Relaxed crystal structures

LiSb3O4Cl2 (Amm2), relaxed in r2SCAN:
{"group": "Amm2", "cell": {"a": 5.294, "b": 5.305, "c": 11.774}, "sites": [["Li", "2a", 0, 0, 0], ["Sb", "2a", 0, 0, 0.3396], ["Sb", "2b", 0.5, 0, 0.5263], ["Sb", "2b", 0.5, 0, 0.8417], ["O", "8f", 0.2557, 0.2433, 0.4315], ["Cl", "2a", 0, 0, 0.6887], ["Cl", "2b", 0.5, 0, 0.176]]}
